Relaxed structures: Pm-3m HoHg(100) on P63/mmc Ti2AlC(0001)

3 cells of HoHg(100) on 5 of Ti2AlC(0001), with [011] along [1-100]; the film is strained by +2.1% and −1.7% in the plane and +0.0% along its normal. The learned potential PET-MAD placed the film on the substrate, for up to three pairs of terminations. DFT then relaxed up to 6 Å on each side of the interface, with the rest of the substrate held and the rest of the film rigid, and the same atoms of each slab alone.

The interface (10 Al, 10 C, 12 Hg, 12 Ho and 20 Ti atoms), relaxed in r2SCAN+rVV10:
64
Lattice="0 5.2862 0 -7.63 -2.6431 0 0 0 40.32" pbc="T T F"
Al -7.624 -0.883 7.01
Al -4.572 -0.883 7.01
Al -6.098 1.76 7.01
Al -3.046 1.76 7.01
Al -1.52 4.403 7.01
Ti -6.103 -1.762 9.243
Ti -7.629 0.881 9.243
Ti -4.577 0.881 9.243
Ti -1.525 0.881 9.243
Ti -3.051 3.524 9.243
C -6.103 -0.001 10.406
C -3.051 -0.001 10.406
C -7.629 2.642 10.406
C -4.577 2.642 10.406
C -1.525 2.642 10.406
Ti -7.629 -0.881 11.552
Ti -4.577 -0.881 11.552
Ti -6.103 1.762 11.552
Ti -3.051 1.762 11.552
Ti -1.525 4.405 11.552
Al -6.104 -1.762 13.801
Al -4.578 0.881 13.801
Al -1.526 0.881 13.801
Al -3.052 3.524 13.801
Al 0 3.524 13.801
Ti -4.572 -0.87 16.085
Ti -6.096 1.766 16.08
Ti -3.053 1.776 16.086
Ti 0.001 1.766 16.071
Ti -1.53 4.408 16.081
C -6.093 0.004 17.232
C -3.048 0.022 17.249
C -1.533 2.652 17.238
C 0.001 5.269 17.203
C -4.577 2.666 17.252
Ti -6.126 -1.761 18.347
Ti -1.507 0.887 18.345
Ti -7.624 0.844 18.357
Ti -4.566 0.909 18.371
Ti -3.065 3.556 18.379
Hg -5.084 -0.574 20.626
Hg -2.618 2.04 20.631
Hg -0.048 5.041 20.599
Ho -0.042 2.302 22.124
Ho -2.565 -0.556 22.16
Ho -5.149 2.11 22.159
Hg -5.13 -0.516 23.983
Hg -2.588 2.117 24
Hg -0.041 4.897 24.015
Ho -2.587 -0.473 25.813
Ho -5.13 2.17 25.813
Ho -0.044 2.17 25.813
Hg -5.13 -0.473 27.643
Hg -2.587 2.17 27.643
Hg -0.044 4.813 27.643
Ho -2.586 -0.478 29.492
Ho -5.129 2.166 29.492
Ho -0.042 2.166 29.492
Hg -5.131 -0.473 31.477
Hg -2.588 2.17 31.477
Hg -0.045 4.813 31.477
Ho -2.585 -0.48 33.182
Ho -5.128 2.163 33.182
Ho -0.041 2.163 33.182

The strained slab of Pm-3m HoHg(100) alone (12 Hg and 12 Ho atoms), relaxed in r2SCAN+rVV10:
24
Lattice="0 5.2862 0 -7.63 -2.6431 0 0 0 25.92" pbc="T T F"
Hg -5.143 -0.425 6.651
Hg -2.599 2.217 6.652
Hg -0.057 4.862 6.652
Ho -2.599 -0.425 8.339
Ho -5.143 2.219 8.339
Ho -0.056 2.219 8.339
Hg -5.143 -0.422 10.197
Hg -2.6 2.221 10.198
Hg -0.057 4.865 10.198
Ho -2.6 -0.422 11.997
Ho -5.143 2.221 11.997
Ho -0.057 2.221 11.997
Hg -5.143 -0.422 13.826
Hg -2.6 2.221 13.826
Hg -0.057 4.864 13.826
Ho -2.599 -0.427 15.675
Ho -5.142 2.216 15.675
Ho -0.055 2.216 15.675
Hg -5.144 -0.422 17.66
Hg -2.601 2.221 17.66
Hg -0.058 4.864 17.66
Ho -2.598 -0.43 19.366
Ho -5.141 2.213 19.366
Ho -0.054 2.213 19.366

The interface (10 Al, 10 C, 12 Hg, 12 Ho and 20 Ti atoms), relaxed in r2SCAN+rVV10:
64
Lattice="0 5.2862 0 -7.63 -2.6431 0 0 0 40.32" pbc="T T F"
Al -7.624 -0.883 6.657
Al -4.572 -0.883 6.657
Al -6.098 1.76 6.657
Al -3.046 1.76 6.657
Al -1.52 4.403 6.657
Ti -6.103 -1.762 8.89
Ti -7.629 0.881 8.89
Ti -4.577 0.881 8.89
Ti -1.525 0.881 8.89
Ti -3.051 3.524 8.89
C -6.103 -0.001 10.053
C -3.051 -0.001 10.053
C -7.629 2.642 10.053
C -4.577 2.642 10.053
C -1.525 2.642 10.053
Ti -7.629 -0.881 11.199
Ti -4.577 -0.881 11.199
Ti -6.103 1.762 11.199
Ti -3.051 1.762 11.199
Ti -1.525 4.405 11.199
Al -6.104 -1.762 13.448
Al -4.578 0.881 13.448
Al -1.526 0.881 13.448
Al -3.052 3.524 13.448
Al 0 3.524 13.448
Ti -4.577 -0.889 15.729
Ti -6.104 1.761 15.728
Ti -3.049 1.762 15.727
Ti 0 1.771 15.73
Ti -1.523 4.414 15.729
C -6.104 -0.002 16.875
C -3.046 -0.001 16.874
C -0.001 0.014 16.886
C -4.575 2.636 16.873
C -1.519 2.658 16.885
Ti -6.106 -1.772 18.017
Ti -7.623 0.91 18.03
Ti -4.574 0.855 18.001
Ti -1.528 0.91 18.03
Ti -3.042 3.515 18.02
Ho -1.998 -0.526 20.843
Ho -7.118 -0.523 20.854
Ho -4.552 2.085 20.858
Hg -4.561 -0.56 22.706
Hg -7.092 2.115 22.671
Hg -2.016 2.107 22.686
Ho -7.101 -0.539 24.493
Ho -2.012 -0.54 24.486
Ho -4.558 2.093 24.501
Hg -4.557 -0.543 26.289
Hg -7.1 2.1 26.289
Hg -2.013 2.1 26.289
Ho -7.1 -0.543 28.119
Ho -2.013 -0.543 28.119
Ho -4.557 2.1 28.119
Hg -4.557 -0.535 29.996
Hg -7.1 2.108 29.996
Hg -2.013 2.108 29.996
Ho -7.099 -0.55 31.878
Ho -2.013 -0.55 31.878
Ho -4.556 2.094 31.878
Hg -4.558 -0.551 33.559
Hg -7.101 2.092 33.559
Hg -2.015 2.092 33.559

The strained slab of Pm-3m HoHg(100) alone (12 Hg and 12 Ho atoms), relaxed in r2SCAN+rVV10:
24
Lattice="0 5.2862 0 -7.63 -2.6431 0 0 0 25.92" pbc="T T F"
Ho -7.102 -0.527 6.816
Ho -2.015 -0.527 6.816
Ho -4.559 2.116 6.816
Hg -4.558 -0.526 8.349
Hg -2.016 2.116 8.349
Hg -7.102 2.116 8.351
Ho -7.103 -0.528 10.316
Ho -2.016 -0.528 10.316
Ho -4.559 2.115 10.316
Hg -4.559 -0.528 12.092
Hg -7.103 2.115 12.092
Hg -2.016 2.115 12.092
Ho -7.103 -0.528 13.922
Ho -2.016 -0.528 13.922
Ho -4.559 2.115 13.922
Hg -4.559 -0.52 15.799
Hg -7.103 2.123 15.799
Hg -2.016 2.123 15.799
Ho -7.102 -0.535 17.681
Ho -2.016 -0.535 17.681
Ho -4.559 2.109 17.681
Hg -4.561 -0.536 19.362
Hg -7.104 2.107 19.362
Hg -2.017 2.107 19.362

The interface (10 Al, 10 C, 12 Hg, 12 Ho and 20 Ti atoms), relaxed in r2SCAN+rVV10:
64
Lattice="0 5.2862 0 -7.63 -2.6431 0 0 0 40.32" pbc="T T F"
Ti -7.629 -0.884 6.765
Ti -4.577 -0.883 6.765
Ti -6.103 1.76 6.765
Ti -3.051 1.76 6.765
Ti -1.525 4.403 6.765
C -6.102 -0.003 7.915
C -3.05 -0.003 7.915
C -7.628 2.64 7.915
C -4.576 2.64 7.915
C -1.524 2.64 7.915
Ti -6.101 -1.765 9.064
Ti -7.627 0.878 9.064
Ti -4.575 0.878 9.064
Ti -1.523 0.878 9.064
Ti -3.049 3.522 9.064
Al -4.578 -0.881 11.322
Al -6.104 1.762 11.322
Al -3.052 1.762 11.322
Al 0 1.762 11.322
Al -1.526 4.405 11.322
Ti -6.095 -1.77 13.587
Ti -4.565 0.876 13.603
Ti -1.534 0.874 13.601
Ti -3.051 3.533 13.614
Ti -0.004 3.518 13.588
C -6.1 -0.011 14.726
C -0.005 5.272 14.729
C -3.051 0.001 14.77
C -4.573 2.647 14.751
C -1.532 2.646 14.751
Ti -7.629 -0.897 15.848
Ti -4.597 -0.876 15.928
Ti -6.106 1.75 15.858
Ti -3.054 1.775 15.914
Ti -1.512 4.408 15.929
Al -6.219 -1.936 18.136
Al -7.44 0.622 18.164
Al -4.558 1.029 18.203
Al -1.534 1.003 18.163
Al -3.059 3.794 18.298
Ho -0.363 4.904 20.613
Ho -5.47 -0.486 20.676
Ho -2.934 1.93 20.718
Hg -2.906 -0.641 22.541
Hg -5.466 2.142 22.547
Hg -0.383 2.177 22.537
Ho -5.457 -0.526 24.349
Ho -0.382 4.769 24.34
Ho -2.921 2.075 24.373
Hg -2.92 -0.536 26.167
Hg -5.463 2.107 26.167
Hg -0.376 2.107 26.167
Ho -5.463 -0.536 27.997
Ho -2.92 2.107 27.997
Ho -0.376 4.75 27.997
Hg -2.92 -0.527 29.874
Hg -5.463 2.116 29.874
Hg -0.376 2.116 29.874
Ho -5.463 -0.542 31.756
Ho -2.919 2.101 31.756
Ho -0.376 4.744 31.756
Hg -2.921 -0.544 33.437
Hg -5.464 2.099 33.437
Hg -0.378 2.099 33.437
